Relaxed crystal structures

V6O13 (C2/m), relaxed in PBE:
{"group": "C2/m", "cell": {"a": 11.929, "b": 3.682, "c": 10.249, "beta": 100.71}, "sites": [["V", "4i", 0.0885, 0, 0.6393], ["V", "4i", 0.1467, 0, -0.0027], ["V", "4i", 0.2088, 0, 0.3605], ["O", "2a", 0, 0, 0], ["O", "4i", 0.0635, 0, 0.4065], ["O", "4i", 0.1129, 0, 0.8046], ["O", "4i", 0.1756, 0, 0.1974], ["O", "4i", 0.2535, 0, 0.5968], ["O", "4i", 0.3201, 0, 0.9991], ["O", "4i", 0.3786, 0, 0.3841]]}

CrVO3 (R-3), relaxed in PBE:
{"group": "R-3", "cell": {"a": 4.927, "c": 14.071}, "sites": [["Cr", "6c", 0, 0, 0.3429], ["V", "6c", 0, 0, 0.1543], ["O", "18f", 0.3152, 0.0025, 0.2513]]}

MnVO3 (R-3), relaxed in PBE:
{"group": "R-3", "cell": {"a": 5.014, "c": 14.225}, "sites": [["Mn", "6c", 0, 0, 0.3543], ["V", "6c", 0, 0, 0.1504], ["O", "18f", 0.3192, 0.0169, 0.2451]]}

MnVO3 (R3c), relaxed in PBE:
{"group": "R3c", "cell": {"a": 5.017, "c": 13.806}, "sites": [["Mn", "6a", 0, 0, 0.286], ["V", "6a", 0, 0, -0.0188], ["O", "18b", 0.0249, 0.3476, 0.0498]]}

CrVO4 (Cmcm), relaxed in PBE:
{"group": "Cmcm", "cell": {"a": 5.605, "b": 8.363, "c": 6.024}, "sites": [["Cr", "4a", 0, 0, 0], ["V", "4c", 0, 0.3535, 0.25], ["O", "8f", 0, 0.2317, 0.031], ["O", "8g", 0.2658, 0.4766, 0.25]]}

MnV2O6 (C2/m), relaxed in PBE:
{"group": "C2/m", "cell": {"a": 10.065, "b": 3.491, "c": 7.029, "beta": 96.87}, "sites": [["Mn", "2a", 0, 0, 0], ["V", "4i", 0.7389, 0, 0.3099], ["O", "4i", 0.6068, 0, 0.1318], ["O", "4i", 0.8786, 0, 0.2084], ["O", "4i", 0.7857, 0, 0.605]]}

MnV2O5 (Cmcm), relaxed in PBE:
{"group": "Cmcm", "cell": {"a": 3.651, "b": 10.28, "c": 11.344}, "sites": [["Mn", "4c", 0, 0.9024, 0.25], ["V", "8f", 0, 0.2049, 0.0974], ["O", "8f", 0, 0.0488, 0.1293], ["O", "8f", 0, 0.2313, 0.5752], ["O", "4c", 0, 0.3028, 0.25]]}

Fe2V2O7 (C2/m), relaxed in PBE:
{"group": "C2/m", "cell": {"a": 6.324, "b": 8.573, "c": 5.07, "beta": 102.22}, "sites": [["Fe", "4h", 0, 0.3164, 0.5], ["V", "4i", 0.2462, 0, 0.8944], ["O", "2a", 0, 0, 0], ["O", "4i", 0.4244, 0, 0.2235], ["O", "8j", 0.2258, 0.1684, 0.6964]]}

Co2V2O7 (C2/m), relaxed in PBE:
{"group": "C2/m", "cell": {"a": 6.354, "b": 8.613, "c": 4.992, "beta": 102.67}, "sites": [["Co", "4h", 0, 0.3175, 0.5], ["V", "4i", 0.244, 0, 0.8917], ["O", "2a", 0, 0, 0], ["O", "4i", 0.4218, 0, 0.2247], ["O", "8j", 0.2267, 0.1672, 0.6991]]}
